Relaxed structures from a DFT study of interstitial H in amorphous In-Zn oxide (In:Zn = 5:1)

They can include metastable forms and reference structures, such as a clean host or a free molecule. Learned potentials proposed many of the starting structures, and made any amorphous part.

A periodic cell (HIn60O102Zn12, charge +1), relaxed in HSE06:
175
Lattice="13.2377 0 0 0 13.2377 0 0 0 13.2377" pbc="T T T"
O 12.052 4.237 0.126
O 0.486 9.508 0.144
In 3.179 12.905 0.075
O 9.372 0.952 0.299
O 11.301 7.297 0.326
In 5.552 8.234 0.308
O 12.225 0.845 0.419
In 2.635 4.762 0.41
O 4.934 11.897 0.396
In 12.958 6.057 0.717
O 6.65 1.763 0.839
O 3.611 8.992 0.832
In 7.557 13.149 0.801
O 3.578 1.407 1.021
In 13.111 2.62 0.987
In 9.008 7.228 1.041
In 11.755 9.348 1.065
Zn 0.811 11.296 1.101
O 9.141 11.589 1.143
O 7.765 4.245 1.247
O 4.4 3.907 1.335
In 10.762 13.004 1.351
O 1.764 6.318 1.592
H 8.52 4.766 1.661
O 1.61 3.523 1.828
In 5.713 5.41 1.809
O 6.209 9.477 1.819
O 12.19 11.384 1.857
O 2.529 11.736 2.084
O 7.144 6.951 2.216
O 9.432 8.903 2.223
In 4.627 10.943 2.224
O 9.52 5.735 2.434
O 6.708 11.978 2.439
In 2.841 7.957 2.462
In 8.089 10.454 2.64
In 3.545 2.472 2.747
In 7.252 2.708 2.689
O 12.135 2.794 2.788
O 12.63 5.765 2.819
O 4.403 6.641 3.059
O 12.059 8.978 3.059
O 8.082 0.84 3.162
In 10.934 4.441 3.193
O 11.114 0.192 3.36
In 1.279 4.737 3.475
In 5.88 8.222 3.503
O 5.442 1.885 3.649
O 6.423 4.494 3.625
O 9.113 3.365 3.697
O 4.148 9.382 3.732
O 1.558 8.763 3.816
O 2.158 1.373 3.945
In 8.008 5.81 3.914
In 11.887 11.515 3.977
In 2.462 12.538 4.023
In 6.366 0.037 4.064
In 13.014 1.486 4.13
In 13.168 7.527 4.065
In 10.267 8.741 4.109
O 4.601 12.117 4.109
O 3.278 4.058 4.234
In 9.717 1.452 4.265
O 9.769 10.789 4.285
O 7.074 9.689 4.605
O 0.274 12.791 4.565
O 1.216 6.168 4.899
O 0.572 3.322 5.001
In 4.588 5.621 5.018
O 6.395 6.884 5.046
O 9.092 7.262 5.035
O 10.932 4.921 5.219
Zn 5.55 10.888 5.372
O 11.447 2.056 5.474
Zn 5.469 2.652 5.45
O 11.708 8.031 5.487
In 2.767 9.321 5.462
O 2.204 11.319 5.66
In 2.403 2.697 5.793
O 6.962 12.309 5.934
O 9.463 0.224 5.965
O 7.276 2.107 6.017
O 12.125 11.024 6.046
In 7.57 8.272 6.147
O 3.572 7.157 6.221
In 8.966 11.41 6.156
In 12.315 3.872 6.306
O 4.091 1.697 6.386
O 5.542 4.369 6.447
In 10.559 6.479 6.452
O 4.586 9.926 6.684
In 0.598 12.222 6.721
In 1.677 6.206 6.912
O 1.115 8.493 6.875
O 9.037 9.504 7.005
O 1.357 1.09 7.14
In 7.854 3.748 7.061
O 2.611 4.338 7.141
In 12.364 9.298 7.116
In 10.754 1.251 7.247
O 8.79 5.553 7.333
O 12.768 5.644 7.258
In 7.716 0.61 7.376
Zn 4.788 8.056 7.444
Zn 3.241 0.771 7.819
O 6.642 7.769 7.898
O 11.153 7.696 8.035
O 12.195 0.061 8.108
O 9.169 2.333 8.119
O 11.895 2.904 8.122
In 4.416 3.971 8.219
O 8.994 12.266 8.222
O 1.061 10.931 8.332
Zn 4.519 10.831 8.468
In 0.265 1.798 8.841
In 1.839 8.919 8.802
O 6.789 4.11 8.851
In 7.458 6.131 8.899
In 9.707 9 8.934
O 3.513 12.462 8.901
O 1.324 6.786 9.032
O 3.892 8.917 9.01
O 11.456 10.128 9.049
O 3.932 2.177 9.194
In 12.466 6.409 9.155
O 6.857 0.842 9.336
In 11.14 12.142 9.463
Zn 10.503 3.178 9.629
O 4.117 5.441 9.666
O 5.854 11.575 9.773
Zn 4.928 0.381 9.861
O 1.141 3.589 9.905
O 9.035 7.255 9.967
In 7.859 12.164 10.034
Zn 7.249 2.621 10.058
O 1.364 0.668 10.207
In 1.773 11.785 10.162
O 11.419 4.964 10.348
Zn 4.583 7.758 10.432
O 8.533 10.032 10.376
O 6.306 6.705 10.54
In 2.269 5.661 10.571
O 1.189 9.575 10.623
O 12.021 7.722 10.732
O 11.786 1.913 10.794
O 12.755 11.906 10.799
In 2.632 2.303 10.905
O 9.762 12.664 10.909
O 9.049 2.836 10.998
In 7.535 8.275 11.099
In 12.466 9.77 11.159
Zn 5.242 5.168 11.401
In 12.9 3.776 11.451
O 3.043 7.397 11.53
O 3.232 11.007 11.549
In 10.557 6.568 11.558
O 4.166 0.907 11.653
O 6.35 3.514 11.704
O 5.644 9.094 11.666
Zn 10.053 1.211 11.764
In 5.328 11.15 11.754
In 13.184 0.46 11.88
O 3.535 3.958 11.95
O 7.338 11.961 12.179
O 0.996 5.393 12.256
O 0.977 2.334 12.415
In 2.345 9.188 12.36
In 8.225 3.925 12.524
O 10.968 10.06 12.525
In 9.032 10.675 12.466
O 8.941 5.876 12.569
O 1.291 12.431 12.827
In 4.987 2.396 13.028
O 8.203 8.706 12.971
O 5.317 6.241 13.187

A periodic cell (HIn60O102Zn12, charge +1), relaxed in r2SCAN:
175
Lattice="13.2377 0 0 0 13.2377 0 0 0 13.2377" pbc="T T T"
O 0.433 9.501 0.039
O 11.758 1.04 0.066
In 3.131 12.874 0.085
O 12.009 4.246 0.181
O 11.31 7.264 0.349
In 5.737 8.278 0.312
In 2.613 4.713 0.414
O 5.029 11.977 0.446
O 9.092 0.977 0.479
In 12.985 6.065 0.721
In 7.306 13.024 0.721
O 3.692 9.024 0.84
O 3.511 1.41 1.004
O 6.503 1.666 1.004
In 13.011 2.562 0.981
In 11.617 9.316 1.028
Zn 0.75 11.235 1.05
In 8.96 7.122 1.056
O 9.04 11.536 1.083
In 10.638 12.951 1.235
O 7.552 4.345 1.288
O 4.357 3.916 1.365
O 1.792 6.303 1.614
O 12.093 11.363 1.656
In 5.747 5.401 1.789
O 1.543 3.482 1.85
O 6.263 9.567 1.881
O 9.489 8.954 2.032
O 2.488 11.605 2.03
In 4.559 10.857 2.186
O 7.159 6.992 2.267
In 2.889 7.936 2.465
In 7.24 2.791 2.644
O 6.857 12.144 2.601
In 3.49 2.458 2.746
O 12.037 2.633 2.806
O 12.677 5.776 2.847
O 9.782 6.253 2.835
In 8.138 10.509 2.761
In 10.962 4.531 3.135
O 4.44 6.611 3.077
O 12.087 9.092 3.073
O 10.977 13.219 3.256
O 9.255 3.347 3.414
In 1.356 4.784 3.466
In 5.901 8.237 3.546
O 5.356 1.968 3.679
O 4.128 9.316 3.743
O 6.449 4.521 3.771
O 1.563 8.833 3.765
In 11.849 11.317 3.814
O 7.9 1.185 3.918
In 10.242 8.435 3.92
O 2.12 1.28 3.956
In 8.027 5.85 3.965
O 4.476 11.992 4.049
In 2.365 12.402 3.979
In 6.08 0.067 4.133
In 9.987 1.516 4.126
In 13.173 1.456 4.122
In 13.213 7.581 4.095
O 3.291 4.038 4.268
O 9.796 10.594 4.259
O 0.179 12.653 4.484
O 7.047 9.735 4.63
H 7.732 1.646 4.823
O 1.32 6.231 4.877
O 0.614 3.352 4.961
In 4.66 5.616 5.029
O 6.399 6.951 5.139
O 10.832 4.828 5.239
O 9.051 7.294 5.215
Zn 5.57 10.9 5.428
O 11.575 1.929 5.478
Zn 5.457 2.71 5.489
O 11.714 8.028 5.472
In 2.776 9.282 5.476
O 2.123 11.279 5.698
In 2.421 2.692 5.829
O 9.48 0.215 5.937
O 6.623 12.461 6.02
O 7.266 2.149 6.118
O 11.864 11.054 6.104
In 7.578 8.415 6.225
O 4.102 1.612 6.337
In 12.322 3.846 6.258
O 3.61 7.128 6.272
In 9.663 11.373 6.264
O 5.56 4.379 6.522
In 10.601 6.463 6.476
O 4.585 9.878 6.685
In 0.502 12.252 6.704
O 1.131 8.442 6.829
In 1.712 6.162 6.909
O 1.343 1.084 7.123
O 9.074 9.577 7.121
In 7.923 3.741 7.178
O 2.62 4.287 7.212
O 12.776 5.644 7.202
In 12.411 9.32 7.171
In 7.692 0.468 7.319
In 10.739 1.243 7.282
O 8.885 5.527 7.469
Zn 4.839 8.011 7.475
Zn 3.25 0.704 7.778
O 6.694 7.835 8.01
O 12.212 0.028 8.123
O 11.897 2.926 8.066
O 11.21 7.707 8.063
O 9.204 2.339 8.221
O 0.873 10.82 8.241
In 4.462 3.961 8.29
O 9.171 12.322 8.287
Zn 4.545 10.807 8.433
In 1.864 8.848 8.772
In 0.242 1.824 8.864
O 6.806 4.088 8.94
O 3.429 12.374 8.859
In 7.493 6.121 8.952
O 1.347 6.744 9.015
O 3.915 8.901 9.032
In 9.755 8.985 9.002
In 12.486 6.352 9.144
O 11.471 10.139 9.14
O 3.948 2.108 9.175
O 6.908 0.836 9.334
In 11.146 12.167 9.564
Zn 10.505 3.142 9.661
O 4.146 5.46 9.705
O 5.816 11.627 9.736
Zn 4.953 0.383 9.835
O 1.198 3.626 9.936
O 9.048 7.278 10.046
In 7.888 12.209 10.05
Zn 7.327 2.591 10.134
In 1.716 11.752 10.053
O 1.388 0.65 10.207
O 11.405 4.934 10.344
Zn 4.534 7.661 10.437
O 8.494 10.075 10.36
O 11.939 1.945 10.596
In 2.261 5.589 10.572
O 6.296 6.679 10.57
O 1.28 9.609 10.585
O 12.124 7.647 10.763
In 2.651 2.261 10.915
O 12.826 11.871 10.852
In 7.418 8.358 10.978
O 9.781 12.702 11.044
O 9.11 2.797 11.137
In 12.522 9.707 11.185
In 12.886 3.785 11.466
Zn 5.29 5.151 11.473
O 2.979 7.365 11.528
In 10.567 6.565 11.573
O 5.517 9.131 11.626
O 4.193 0.862 11.65
O 6.366 3.46 11.742
O 3.097 11.189 11.736
In 5.239 11.198 11.726
In 13.157 0.49 11.845
O 3.547 3.932 11.944
Zn 10.015 1.212 11.994
O 7.271 11.909 12.116
O 0.985 5.372 12.288
O 0.94 2.351 12.449
In 2.377 9.168 12.38
O 10.86 9.887 12.405
In 8.941 10.567 12.483
O 9.005 5.809 12.633
In 8.236 3.854 12.708
O 7.977 8.606 12.956
In 4.972 2.394 13.055
O 5.288 6.293 13.192
O 1.105 12.765 13.209

A periodic cell (HIn60O102Zn12, charge +1), relaxed in HSE06:
175
Lattice="13.2377 0 0 0 13.2377 0 0 0 13.2377" pbc="T T T"
O 0.442 9.506 0.032
O 11.795 1.003 0.074
In 3.164 12.9 0.068
O 12.038 4.234 0.156
O 11.351 7.266 0.341
In 5.733 8.28 0.328
In 2.596 4.666 0.426
O 5.008 11.945 0.447
O 9.129 0.922 0.472
In 12.989 6.037 0.722
In 7.351 13.024 0.722
O 3.668 9.002 0.84
O 3.551 1.401 1.036
O 6.532 1.656 1.016
In 13.007 2.556 0.974
In 11.655 9.31 1.025
Zn 0.76 11.253 1.027
In 8.958 7.117 1.081
O 9.07 11.498 1.086
In 10.659 12.918 1.224
O 7.533 4.34 1.268
O 4.356 3.922 1.384
O 1.781 6.268 1.62
O 12.12 11.356 1.675
In 5.748 5.399 1.787
O 1.542 3.466 1.858
O 6.236 9.584 1.884
O 2.461 11.62 2.038
O 9.473 8.937 2.06
In 4.49 10.824 2.161
O 7.138 7.011 2.261
In 2.883 7.896 2.449
In 7.267 2.8 2.644
O 6.941 12.184 2.603
In 3.502 2.462 2.766
O 12.093 2.628 2.806
O 12.655 5.743 2.833
O 9.75 6.207 2.835
In 8.14 10.511 2.765
In 10.945 4.499 3.148
O 4.443 6.607 3.076
O 12.08 9.079 3.068
O 10.945 13.186 3.242
O 9.309 3.249 3.319
In 1.332 4.757 3.47
In 5.88 8.257 3.541
O 5.358 1.983 3.704
O 4.1 9.308 3.726
O 6.487 4.523 3.766
O 1.563 8.746 3.763
In 11.849 11.329 3.816
In 10.239 8.461 3.93
O 7.874 1.224 3.982
O 2.121 1.281 3.962
In 7.99 5.905 3.962
O 4.477 11.996 3.992
In 2.362 12.419 3.972
In 6.072 0.075 4.089
In 9.967 1.46 4.131
In 13.175 1.462 4.144
In 13.186 7.541 4.061
O 3.266 4.053 4.266
O 9.805 10.593 4.278
O 0.158 12.67 4.503
O 7.035 9.741 4.623
H 7.709 1.677 4.877
O 1.223 6.176 4.901
O 0.607 3.333 4.983
In 4.637 5.634 5.029
O 6.377 6.976 5.12
O 10.815 4.805 5.244
O 9.04 7.312 5.202
O 11.698 7.988 5.444
Zn 5.542 10.919 5.408
O 11.545 1.939 5.46
Zn 5.482 2.72 5.523
In 2.753 9.274 5.454
O 2.091 11.257 5.643
In 2.42 2.715 5.832
O 9.486 0.194 5.963
O 6.556 12.501 5.997
O 11.878 11.027 6.106
O 7.281 2.166 6.199
O 3.556 7.15 6.246
In 7.576 8.433 6.209
In 12.323 3.856 6.258
In 9.691 11.359 6.288
O 4.087 1.67 6.368
O 5.478 4.41 6.525
In 10.576 6.447 6.46
O 4.553 9.904 6.669
In 0.52 12.236 6.712
O 1.09 8.475 6.849
In 1.673 6.178 6.91
O 1.343 1.065 7.134
In 12.359 9.268 7.121
O 9.077 9.566 7.124
O 2.559 4.304 7.22
O 12.736 5.649 7.215
In 7.666 0.419 7.311
In 10.757 1.256 7.271
In 8.008 3.709 7.252
O 8.87 5.539 7.448
Zn 4.804 8.041 7.444
Zn 3.243 0.736 7.799
O 11.951 2.912 8.046
O 11.177 7.701 8.036
O 6.665 7.827 7.951
O 12.193 0.022 8.108
O 9.285 2.353 8.266
In 4.402 3.968 8.271
O 0.978 10.893 8.272
O 9.112 12.28 8.27
Zn 4.544 10.821 8.441
In 1.842 8.889 8.771
In 0.262 1.819 8.866
O 6.842 4.107 8.94
In 7.463 6.143 8.911
O 3.488 12.418 8.888
O 1.32 6.768 9.014
O 3.891 8.913 9.014
In 9.757 8.982 9.01
In 12.464 6.378 9.138
O 11.472 10.142 9.099
O 3.953 2.134 9.191
O 6.924 0.829 9.334
In 11.157 12.162 9.546
Zn 10.543 3.142 9.691
O 4.123 5.423 9.722
Zn 4.966 0.387 9.847
O 5.848 11.605 9.762
O 1.225 3.631 9.954
O 9.034 7.269 10.029
Zn 7.327 2.595 10.143
In 1.752 11.776 10.077
In 7.899 12.191 10.062
O 1.405 0.666 10.21
O 11.438 4.955 10.36
Zn 4.539 7.715 10.443
O 8.512 10.045 10.395
O 6.278 6.699 10.532
O 11.978 1.968 10.598
In 2.251 5.626 10.567
O 1.258 9.617 10.587
O 12.061 7.694 10.725
O 12.818 11.887 10.835
In 2.671 2.279 10.921
In 7.442 8.319 11.01
O 9.787 12.737 10.98
O 9.114 2.816 11.169
In 12.517 9.734 11.184
In 12.925 3.787 11.462
Zn 5.276 5.154 11.463
O 2.978 7.392 11.51
In 10.58 6.568 11.577
O 5.555 9.125 11.649
O 4.206 0.884 11.67
O 6.368 3.467 11.749
O 3.136 11.157 11.702
In 5.266 11.181 11.737
In 13.174 0.495 11.836
Zn 10.007 1.206 11.991
O 3.564 3.907 11.987
O 7.296 11.895 12.139
O 1.007 5.377 12.288
In 2.37 9.18 12.365
O 10.881 9.92 12.43
O 0.951 2.345 12.463
In 8.938 10.524 12.51
O 9.027 5.836 12.646
In 8.222 3.908 12.687
O 7.989 8.589 12.975
In 4.994 2.403 13.084
O 1.168 12.709 13.103
O 5.327 6.305 13.194

A periodic cell (HIn60O102Zn12, charge -1), relaxed in r2SCAN:
175
Lattice="13.2377 0 0 0 13.2377 0 0 0 13.2377" pbc="T T T"
O 0.416 9.498 0.143
In 3.157 12.86 0.079
O 9.397 1.03 0.217
O 11.945 4.305 0.438
In 3.029 5.199 0.442
O 11.234 7.309 0.373
In 5.718 8.225 0.366
O 5.017 12.027 0.43
O 12.401 0.927 0.645
In 13.064 6.222 0.551
O 6.637 1.733 0.666
O 3.741 9.098 0.823
In 7.547 13.144 0.8
O 3.384 1.466 0.927
In 0.126 2.733 1.012
O 1.817 6.75 1.136
In 8.952 7.149 1.073
In 11.619 9.362 1.131
Zn 0.772 11.283 1.116
O 7.685 4.291 1.235
O 9.142 11.656 1.158
O 4.519 3.862 1.284
In 10.784 13.089 1.31
O 1.77 3.885 1.727
In 5.876 5.376 1.732
O 12.145 11.408 1.812
O 6.975 7.125 1.873
O 6.271 9.62 1.866
O 9.462 8.951 2.127
O 2.525 11.722 2.076
In 4.695 11.023 2.254
In 2.885 8.071 2.433
In 7.119 2.748 2.517
In 11.001 4.587 2.489
O 6.772 12.085 2.561
In 3.452 2.549 2.667
O 12.724 5.931 2.682
In 8.14 10.517 2.729
O 12.537 3.072 2.904
O 9.647 6.208 2.863
O 4.374 6.625 2.959
O 8.073 1.018 3.1
O 12.02 9.102 3.169
O 11.134 0.247 3.348
O 5.34 1.893 3.515
In 5.924 8.215 3.467
O 9.454 3.521 3.556
O 6.394 4.497 3.608
In 1.025 4.553 3.57
O 2.043 1.387 3.849
O 1.576 8.781 3.827
O 4.185 9.398 3.759
In 10.178 8.411 4.028
In 11.836 11.39 3.958
In 2.456 12.554 4.036
In 12.963 1.419 4.14
In 13.182 7.558 4.056
O 4.605 12.168 4.136
In 6.399 0.163 4.188
In 9.715 1.522 4.231
O 3.179 4.02 4.251
In 8.17 5.425 4.291
O 9.76 10.646 4.305
O 7.082 9.678 4.62
O 0.244 12.702 4.561
H 10.347 4.258 4.851
In 4.553 5.624 4.897
O 1.121 6.092 4.909
O 6.379 6.881 4.999
O 0.547 3.211 5.194
O 11.047 4.883 5.162
Zn 5.302 2.631 5.347
O 9.066 7.175 5.37
Zn 5.529 10.88 5.36
O 11.391 2.02 5.532
O 11.685 7.902 5.494
In 2.799 9.303 5.495
O 2.231 11.317 5.697
O 7.066 1.911 5.812
O 9.386 0.198 5.853
In 2.4 2.658 5.853
O 6.929 12.226 5.98
O 12.06 11.014 6.081
O 3.542 7.146 6.201
In 7.487 8.293 6.2
In 8.977 11.384 6.162
O 4.025 1.489 6.286
O 5.379 4.313 6.338
In 12.295 3.759 6.453
In 10.604 6.381 6.633
In 7.774 3.813 6.736
O 4.649 9.86 6.715
In 0.564 12.202 6.734
In 1.642 6.187 6.907
O 1.111 8.487 6.852
In 12.338 9.263 7.092
O 8.907 9.546 7.134
O 1.298 1.048 7.2
O 2.545 4.31 7.207
In 7.578 0.611 7.336
In 10.58 1.168 7.292
O 12.658 5.595 7.335
Zn 4.772 7.947 7.485
Zn 3.187 0.722 7.835
O 8.915 2.301 7.944
O 6.628 7.579 7.932
O 9.288 5.186 7.955
O 12.135 0.046 8.106
O 11.207 7.738 8.105
O 11.664 2.854 8.224
In 4.418 4.02 8.214
O 9.036 12.373 8.211
O 1.054 10.93 8.366
Zn 4.533 10.786 8.48
O 6.695 4.071 8.67
In 1.819 8.925 8.81
In 0.112 1.734 8.905
O 3.506 12.423 8.934
In 7.553 6.003 8.972
O 1.3 6.792 9.005
O 3.889 8.864 9.032
In 9.741 9.027 8.984
O 11.476 10.158 9.079
O 3.878 2.193 9.156
Zn 10.064 3.711 9.226
O 6.768 0.819 9.343
In 12.469 6.421 9.275
In 11.114 12.148 9.516
O 4.066 5.536 9.621
O 1.007 3.548 9.845
O 5.85 11.499 9.785
Zn 4.878 0.38 9.862
Zn 7.188 2.645 9.946
O 9.021 7.304 10.015
In 7.839 12.183 10.018
O 1.326 0.649 10.245
In 1.756 11.781 10.23
O 11.276 4.999 10.363
Zn 4.514 7.628 10.443
O 8.511 10.077 10.378
In 2.171 5.578 10.558
O 6.327 6.615 10.59
O 1.227 9.586 10.669
O 11.973 7.785 10.792
O 11.804 1.805 10.894
In 2.55 2.334 10.87
O 8.983 2.948 10.862
O 12.721 11.913 10.865
O 9.708 12.713 10.922
In 7.449 8.326 11.013
In 12.491 9.792 11.255
In 12.695 3.738 11.405
Zn 5.181 5.144 11.36
O 2.948 7.317 11.543
O 4.084 0.913 11.611
Zn 9.989 1.318 11.625
O 6.251 3.492 11.609
In 10.482 6.629 11.598
O 5.559 9.034 11.667
O 3.231 11.036 11.662
In 5.324 11.123 11.797
O 3.365 4.109 11.89
O 0.553 5.502 11.93
In 13.144 0.479 11.976
O 7.316 11.949 12.183
O 0.922 2.42 12.363
In 2.352 9.121 12.433
O 10.908 10.068 12.544
In 8.97 10.647 12.504
In 8.146 3.831 12.572
O 8.93 5.816 12.619
O 1.251 12.393 12.828
O 8.099 8.673 12.94
In 4.914 2.37 12.969
O 4.996 6.217 13.196

A periodic cell (HIn60O102Zn12, charge -1), relaxed in HSE06:
175
Lattice="13.2377 0 0 0 13.2377 0 0 0 13.2377" pbc="T T T"
In 3.149 12.893 0.07
O 9.469 0.945 0.245
O 11.951 4.26 0.443
O 11.309 7.331 0.362
In 5.484 8.141 0.388
O 0.622 9.453 0.422
O 4.941 11.973 0.402
In 3.001 5.085 0.485
O 12.463 0.85 0.645
In 13.058 6.158 0.564
O 6.658 1.654 0.711
O 3.642 9.072 0.828
In 7.632 13.112 0.801
O 3.435 1.447 0.953
In 0.106 2.687 1.011
In 8.939 7.152 1.121
In 11.827 9.344 1.08
O 7.629 4.239 1.165
O 1.802 6.617 1.192
Zn 0.844 11.307 1.167
O 9.193 11.603 1.185
O 4.526 3.814 1.284
In 10.852 13.02 1.326
In 5.873 5.338 1.712
O 6.889 7.127 1.714
O 1.762 3.793 1.753
O 6.199 9.596 1.803
O 12.215 11.39 1.893
O 2.553 11.786 2.105
In 4.667 11.014 2.247
O 9.262 8.856 2.318
In 2.808 8.036 2.421
In 7.186 2.732 2.519
In 10.978 4.516 2.483
O 6.763 12.065 2.516
In 3.483 2.521 2.695
O 12.699 5.858 2.683
In 8.088 10.496 2.707
O 9.576 6.061 2.8
O 12.539 3.03 2.901
O 4.358 6.628 2.929
O 8.068 0.976 3.137
O 11.968 9.012 3.116
O 11.153 0.235 3.358
In 5.899 8.216 3.406
O 5.373 1.898 3.54
O 9.444 3.421 3.493
In 1.021 4.531 3.56
O 6.419 4.486 3.566
O 4.144 9.379 3.726
O 2.077 1.393 3.875
O 1.543 8.691 3.862
In 13.124 7.497 4.023
In 11.85 11.442 3.998
In 6.387 0.143 4.15
In 10.169 8.534 4.119
O 4.613 12.158 4.124
In 2.476 12.579 4.06
In 12.974 1.433 4.174
In 9.724 1.48 4.229
O 3.171 4.044 4.231
In 8.178 5.386 4.321
O 9.783 10.703 4.35
O 7.04 9.68 4.595
O 0.257 12.741 4.6
H 10.333 4.236 4.907
In 4.556 5.639 4.869
O 1.019 6.037 4.941
O 6.382 6.887 4.912
O 0.554 3.2 5.203
O 11.017 4.88 5.177
Zn 5.338 2.635 5.376
O 9.08 7.193 5.358
Zn 5.527 10.882 5.362
O 11.387 2.07 5.514
O 11.687 7.906 5.494
In 2.791 9.293 5.471
O 2.226 11.298 5.666
In 2.421 2.711 5.846
O 9.412 0.212 5.892
O 7.082 1.945 5.884
O 6.925 12.263 5.954
In 7.467 8.273 6.141
O 12.156 10.985 6.075
O 3.523 7.154 6.166
In 8.922 11.413 6.166
O 4.01 1.535 6.292
O 5.323 4.345 6.33
In 12.322 3.806 6.445
In 10.58 6.393 6.64
In 7.808 3.838 6.738
O 4.626 9.879 6.71
In 0.61 12.191 6.748
In 1.628 6.218 6.903
O 1.132 8.492 6.906
In 12.364 9.231 7.057
O 8.844 9.558 7.095
O 1.292 1.027 7.219
O 2.514 4.343 7.213
In 10.597 1.26 7.267
O 12.616 5.632 7.347
In 7.596 0.631 7.36
Zn 4.747 7.973 7.456
O 6.6 7.539 7.848
Zn 3.18 0.78 7.853
O 8.934 2.326 7.97
O 9.3 5.225 7.986
O 12.095 0.095 8.086
O 11.19 7.788 8.086
O 11.698 2.897 8.209
In 4.396 4.061 8.205
O 8.964 12.349 8.22
O 1.107 10.937 8.389
Zn 4.52 10.805 8.494
O 6.703 4.106 8.655
In 0.117 1.733 8.903
In 1.825 8.92 8.871
In 9.676 9.047 8.93
O 3.534 12.466 8.927
In 7.536 6.041 8.957
O 1.266 6.796 9.024
O 3.89 8.874 9.024
O 11.389 10.225 9.043
O 3.879 2.244 9.162
Zn 10.085 3.757 9.237
In 12.433 6.443 9.279
O 6.771 0.82 9.354
In 11.049 12.23 9.464
O 4.06 5.555 9.628
O 0.982 3.514 9.841
O 5.846 11.489 9.827
Zn 4.878 0.404 9.875
Zn 7.194 2.661 9.921
O 9.008 7.321 9.976
In 7.817 12.158 10.045
O 1.347 0.663 10.246
In 1.778 11.808 10.227
O 11.28 5.04 10.4
Zn 4.568 7.667 10.435
O 8.529 10.07 10.392
In 2.179 5.658 10.599
O 6.347 6.641 10.607
O 11.912 7.842 10.748
O 1.122 9.603 10.69
O 12.694 11.988 10.77
O 11.801 1.819 10.92
In 2.545 2.368 10.868
O 8.978 2.962 10.874
O 9.682 12.725 10.912
In 12.362 9.879 11.013
In 7.539 8.286 11.14
In 12.71 3.742 11.393
Zn 5.147 5.134 11.351
O 2.955 7.429 11.481
O 4.079 0.951 11.621
O 6.232 3.489 11.611
In 10.473 6.703 11.624
O 3.255 10.961 11.559
Zn 9.993 1.329 11.652
O 5.667 9.012 11.757
In 5.345 11.083 11.82
O 3.294 4.147 11.868
O 0.533 5.521 11.914
In 13.163 0.472 11.956
O 7.355 11.894 12.226
O 0.917 2.415 12.369
In 2.302 9.175 12.41
In 8.13 3.926 12.503
In 9.106 10.678 12.485
O 8.939 5.852 12.621
O 11.101 10.238 12.588
O 1.285 12.347 12.771
O 8.539 8.657 12.867
In 4.977 2.319 13.003
O 4.896 6.144 13.184
